Relaxed structures: Fm-3m Li2Te(111) on F-43m ZnSe(100)

5 cells of Li2Te(111) on 6 of ZnSe(100), with [1-21] along [01-1]; the film is strained by +4.5% and +0.5% in the plane and −0.9% along its normal. The learned potential PET-MAD placed the film on the substrate, for up to three pairs of terminations. DFT then relaxed up to 6 Å on each side of the interface, with the rest of the substrate held and the rest of the film rigid, and the same atoms of each slab alone.

The interface (50 Li, 42 Se, 25 Te and 42 Zn atoms), relaxed in r2SCAN+rVV10:
159
Lattice="0 7.9828 0 -11.9743 -3.9914 0 0 0 50.4" pbc="T T F"
Zn -9.984 -1.989 7.254
Zn -5.993 2.002 7.254
Zn -2.001 5.994 7.254
Se -7.745 -1.995 7.373
Se -11.737 1.996 7.373
Se -8.229 1.996 7.377
Se -3.754 1.996 7.373
Se -0.247 1.997 7.377
Se -4.238 5.988 7.377
Zn -7.986 -0.001 8.84
Zn -3.996 0.002 8.84
Zn -0.004 -0.001 8.84
Zn -7.988 3.993 8.84
Zn -3.995 3.991 8.84
Zn -0.005 3.993 8.84
Se -9.983 -0.011 10.268
Se -5.991 0.011 10.269
Se -2.001 -0.011 10.268
Se -9.983 4.002 10.269
Se -5.992 3.98 10.268
Se -2 4.002 10.269
Zn -9.979 -1.996 11.68
Zn -5.987 -1.996 11.68
Zn -9.979 1.996 11.68
Zn -5.987 1.996 11.68
Zn -1.996 1.996 11.68
Zn -1.996 5.987 11.68
Se -7.983 -1.996 13.092
Se -7.983 1.996 13.092
Se -3.991 1.996 13.092
Se 0 1.996 13.092
Se -3.991 5.987 13.092
Se 0 5.987 13.092
Zn -7.983 0 14.503
Zn -3.991 0 14.503
Zn 0 0 14.503
Zn -7.983 3.991 14.503
Zn -3.991 3.991 14.503
Zn 0 3.991 14.503
Se -9.979 0 15.914
Se -5.987 0 15.914
Se -1.996 0 15.914
Se -9.979 3.991 15.914
Se -5.987 3.991 15.914
Se -1.996 3.991 15.914
Zn -9.979 -1.996 17.325
Zn -5.987 -1.996 17.325
Zn -9.979 1.996 17.325
Zn -5.987 1.996 17.325
Zn -1.996 1.996 17.325
Zn -1.996 5.987 17.325
Se -7.983 -1.996 18.736
Se -7.983 1.996 18.736
Se -3.991 1.996 18.736
Se 0 1.996 18.736
Se -3.991 5.987 18.736
Se 0 5.987 18.736
Zn -7.984 0.006 20.142
Zn -3.973 0.001 20.141
Zn -0.007 0.003 20.149
Zn -7.99 3.987 20.135
Zn -3.971 3.991 20.149
Zn -0.023 3.989 20.143
Se -9.994 0.01 21.524
Se -5.973 0.02 21.527
Se -9.977 4.005 21.543
Se -5.988 3.992 21.532
Se -1.996 -0.006 21.572
Se -1.995 3.957 21.589
Zn -9.936 -1.972 22.949
Zn -6.044 -1.991 22.906
Zn -10.034 2.003 22.928
Zn -5.975 2.014 22.95
Zn -1.987 1.956 23.038
Zn -1.959 5.969 22.962
Se -8.013 1.85 24.312
Se -11.899 -2.133 24.401
Se -7.954 -1.772 24.404
Se -4.001 2.158 24.431
Se -4.039 5.871 24.395
Se -0.02 6.143 24.451
Zn -4.573 0.019 25.231
Zn -8.1 4.018 25.19
Zn -11.565 0.006 25.323
Li -1.956 6.011 26.257
Li -5.463 5.427 26.565
Li -10.947 -2.693 26.735
Li -8.211 1.261 26.75
Li -3.253 1.829 26.891
Te -5.763 0.121 27.635
Te -10.555 0.002 27.747
Te -8.341 3.969 27.799
Te -1.226 0.193 27.864
Te -3.406 4.247 27.971
Li -8.191 -1.336 28.541
Li -10.887 2.701 28.591
Li -5.781 2.864 28.638
Li -1.078 2.887 28.722
Li -3.449 -1.121 28.812
Li -10.657 0.121 30.601
Li -5.84 0.137 30.578
Li -1.114 0.164 30.596
Li -8.29 4.095 30.622
Li -3.457 4.16 30.667
Te -8.244 -1.18 31.404
Te -10.672 2.803 31.449
Te -3.5 -1.153 31.549
Te -5.885 2.804 31.458
Te -1.057 2.828 31.517
Li -10.662 -2.488 32.399
Li -8.267 1.503 32.399
Li -3.477 1.503 32.399
Li -5.872 5.495 32.399
Li -1.083 5.495 32.399
Li -8.267 -1.171 34.274
Li -10.662 2.82 34.274
Li -5.872 2.821 34.274
Li -1.082 2.82 34.274
Li -3.477 6.812 34.274
Te -10.662 -2.495 35.191
Te -8.267 1.497 35.191
Te -3.477 1.497 35.191
Te -5.872 5.488 35.191
Te -1.082 5.488 35.191
Li -10.662 0.173 36.108
Li -5.872 0.173 36.108
Li -1.083 0.173 36.108
Li -8.267 4.164 36.108
Li -3.477 4.164 36.108
Li -10.662 -2.501 37.983
Li -8.267 1.49 37.983
Li -3.477 1.49 37.983
Li -5.872 5.481 37.983
Li -1.082 5.481 37.983
Te -10.662 0.166 38.9
Te -5.872 0.166 38.9
Te -1.082 0.166 38.9
Te -8.267 4.158 38.9
Te -3.477 4.158 38.9
Li -8.269 -1.15 39.81
Li -3.479 -1.15 39.81
Li -10.664 2.841 39.81
Li -5.874 2.841 39.81
Li -1.085 2.841 39.81
Li -10.654 0.176 41.674
Li -5.864 0.176 41.674
Li -1.075 0.176 41.674
Li -8.259 4.168 41.674
Li -3.47 4.168 41.674
Te -8.263 -1.153 42.608
Te -3.473 -1.153 42.608
Te -10.658 2.838 42.608
Te -5.868 2.838 42.608
Te -1.078 2.838 42.608
Li -10.655 -2.467 43.215
Li -8.26 1.524 43.215
Li -3.47 1.524 43.215
Li -5.865 5.515 43.215
Li -1.076 5.515 43.215

The strained slab of Fm-3m Li2Te(111) alone (50 Li and 25 Te atoms), relaxed in r2SCAN+rVV10:
75
Lattice="0 7.9828 0 -11.9743 -3.9914 0 0 0 30.24" pbc="T T F"
Li -10.657 -2.531 7.119
Li -8.262 1.46 7.123
Li -3.472 1.461 7.121
Li -5.866 5.451 7.118
Li -1.078 5.454 7.122
Te -10.658 0.144 7.713
Te -5.868 0.143 7.714
Te -1.079 0.144 7.714
Te -8.263 4.136 7.713
Te -3.473 4.136 7.713
Li -8.255 -1.185 8.645
Li -10.653 2.809 8.647
Li -5.864 2.807 8.649
Li -1.075 2.808 8.645
Li -3.471 6.801 8.646
Li -10.667 0.142 10.508
Li -5.878 0.138 10.514
Li -1.089 0.141 10.507
Li -8.275 4.133 10.509
Li -3.482 4.131 10.506
Te -8.269 -1.174 11.424
Te -10.665 2.817 11.423
Te -5.876 2.816 11.424
Te -1.085 2.816 11.424
Te -3.481 6.806 11.423
Li -10.665 -2.484 12.306
Li -8.27 1.507 12.306
Li -3.48 1.507 12.306
Li -5.875 5.498 12.306
Li -1.085 5.498 12.306
Li -8.27 -1.167 14.181
Li -10.665 2.824 14.181
Li -5.875 2.824 14.181
Li -1.085 2.824 14.181
Li -3.48 6.816 14.181
Te -10.665 -2.491 15.098
Te -8.27 1.5 15.098
Te -3.48 1.5 15.098
Te -5.875 5.492 15.098
Te -1.085 5.492 15.098
Li -10.665 0.177 16.015
Li -5.875 0.177 16.015
Li -1.085 0.177 16.015
Li -8.27 4.168 16.015
Li -3.48 4.168 16.015
Li -10.665 -2.498 17.89
Li -8.27 1.494 17.89
Li -3.48 1.494 17.89
Li -5.875 5.485 17.89
Li -1.085 5.485 17.89
Te -10.665 0.17 18.807
Te -5.875 0.17 18.807
Te -1.085 0.17 18.807
Te -8.27 4.161 18.807
Te -3.48 4.161 18.807
Li -8.272 -1.146 19.718
Li -3.482 -1.146 19.718
Li -10.667 2.845 19.718
Li -5.877 2.845 19.718
Li -1.087 2.845 19.718
Li -10.657 0.18 21.581
Li -5.867 0.18 21.581
Li -1.077 0.18 21.581
Li -8.262 4.171 21.581
Li -3.472 4.171 21.581
Te -8.266 -1.15 22.515
Te -3.476 -1.15 22.515
Te -10.661 2.842 22.515
Te -5.871 2.842 22.515
Te -1.081 2.842 22.515
Li -10.658 -2.464 23.122
Li -8.263 1.528 23.122
Li -3.473 1.528 23.122
Li -5.868 5.519 23.122
Li -1.079 5.519 23.122

The interface (50 Li, 42 Se, 25 Te and 42 Zn atoms), relaxed in r2SCAN+rVV10:
159
Lattice="0 7.9828 0 -11.9743 -3.9914 0 0 0 51.84" pbc="T T F"
Se -7.993 1.993 6.515
Se -0.01 1.993 6.515
Se -4.001 5.985 6.515
Zn -3.992 -0.492 8.237
Zn -7.986 0.492 8.241
Zn -0.003 0.492 8.241
Zn -7.983 3.499 8.237
Zn -0.001 3.499 8.237
Zn -3.995 4.484 8.241
Se -9.984 0.002 9.561
Se -5.989 0.002 9.558
Se -2.001 0.002 9.561
Se -9.98 3.993 9.558
Se -5.992 3.994 9.561
Se -1.997 3.993 9.558
Zn -9.957 -1.994 10.988
Zn -6.007 -1.992 10.99
Zn -9.999 1.999 10.99
Zn -5.965 1.998 10.988
Zn -2.016 1.999 10.99
Zn -1.974 5.989 10.988
Se -7.983 -1.996 12.395
Se -7.983 1.996 12.395
Se -3.991 1.996 12.395
Se 0 1.996 12.395
Se -3.991 5.987 12.395
Se 0 5.987 12.395
Zn -7.983 0 13.806
Zn -3.991 0 13.806
Zn 0 0 13.806
Zn -7.983 3.991 13.806
Zn -3.991 3.991 13.806
Zn 0 3.991 13.806
Se -9.979 0 15.217
Se -5.987 0 15.217
Se -1.996 0 15.217
Se -9.979 3.991 15.217
Se -5.987 3.991 15.217
Se -1.996 3.991 15.217
Zn -9.979 -1.996 16.628
Zn -5.987 -1.996 16.628
Zn -9.979 1.996 16.628
Zn -5.987 1.996 16.628
Zn -1.996 1.996 16.628
Zn -1.996 5.987 16.628
Se -7.983 -1.996 18.039
Se -7.983 1.996 18.039
Se -3.991 1.996 18.039
Se 0 1.996 18.039
Se -3.991 5.987 18.039
Se 0 5.987 18.039
Zn -7.983 0 19.451
Zn -3.991 0 19.451
Zn 0 0 19.451
Zn -7.983 3.991 19.451
Zn -3.991 3.991 19.451
Zn 0 3.991 19.451
Se -1.995 -0.002 20.846
Se -5.988 3.991 20.845
Se -9.979 0.001 20.851
Se -5.989 0.026 20.873
Se -9.979 3.989 20.867
Se -1.994 4.012 20.872
Zn -2 1.981 22.243
Zn -5.984 5.975 22.238
Zn -9.984 -1.973 22.264
Zn -9.98 1.974 22.271
Zn -6.006 2.042 22.294
Zn -1.974 6.028 22.29
Se -7.973 -2.029 23.667
Se -11.955 1.968 23.722
Se -8.005 1.985 23.72
Se -3.981 2.014 23.684
Se -0.014 1.95 23.675
Se -4.002 6.002 23.678
Zn -7.464 -0.074 24.99
Zn -4.521 0.001 24.979
Zn -0.522 3.903 25.004
Zn -11.46 3.954 25.04
Zn -8.5 3.977 25.035
Zn -3.466 4.001 24.988
Se -5.989 0.258 26.73
Se -2 4.242 26.742
Se -9.978 4.268 26.773
Li -10.104 -1.298 29.148
Li -5.349 -1.171 29.097
Li -2.888 2.818 29.103
Li -7.714 2.748 29.255
Li -0.544 6.726 29.259
Te -10.114 1.392 29.844
Te -7.703 -2.55 29.869
Te -0.534 1.43 29.855
Te -5.293 1.508 29.984
Te -2.96 5.492 29.971
Li -10.111 4.097 30.824
Li -0.537 4.092 30.846
Li -7.709 0.109 30.851
Li -2.937 0.175 30.868
Li -5.313 4.171 30.872
Li -7.722 -2.537 32.698
Li -10.115 1.438 32.681
Li -0.529 1.45 32.691
Li -5.32 1.474 32.761
Li -2.934 5.464 32.754
Te -7.722 0.142 33.634
Te -10.114 4.127 33.617
Te -0.533 4.131 33.631
Te -2.922 0.155 33.652
Te -5.33 4.148 33.655
Li -10.114 -1.166 34.55
Li -5.324 -1.166 34.55
Li -7.719 2.825 34.55
Li -2.929 2.825 34.55
Li -0.535 6.817 34.55
Li -7.719 0.151 36.425
Li -2.929 0.151 36.425
Li -10.114 4.142 36.425
Li -5.324 4.142 36.425
Li -0.534 4.142 36.425
Te -10.114 -1.173 37.342
Te -5.324 -1.173 37.342
Te -7.719 2.819 37.342
Te -2.929 2.819 37.342
Te -0.534 6.81 37.342
Li -7.719 -2.497 38.259
Li -10.114 1.495 38.259
Li -5.324 1.495 38.259
Li -0.535 1.495 38.259
Li -2.929 5.486 38.259
Li -10.114 -1.179 40.134
Li -5.324 -1.179 40.134
Li -7.719 2.812 40.134
Li -2.929 2.812 40.134
Li -0.534 6.803 40.134
Te -7.719 -2.503 41.051
Te -10.114 1.488 41.051
Te -5.324 1.488 41.051
Te -0.534 1.488 41.051
Te -2.929 5.48 41.051
Li -7.721 0.172 41.962
Li -2.931 0.172 41.962
Li -10.116 4.163 41.962
Li -5.326 4.163 41.962
Li -0.536 4.163 41.962
Li -7.711 -2.493 43.825
Li -10.106 1.498 43.825
Li -5.316 1.498 43.825
Li -0.527 1.498 43.825
Li -2.921 5.49 43.825
Te -7.715 0.169 44.759
Te -2.925 0.169 44.759
Te -10.11 4.16 44.759
Te -5.32 4.16 44.759
Te -0.53 4.16 44.759
Li -10.107 -1.146 45.366
Li -5.317 -1.146 45.366
Li -7.712 2.846 45.366
Li -2.922 2.846 45.366
Li -0.528 6.837 45.366
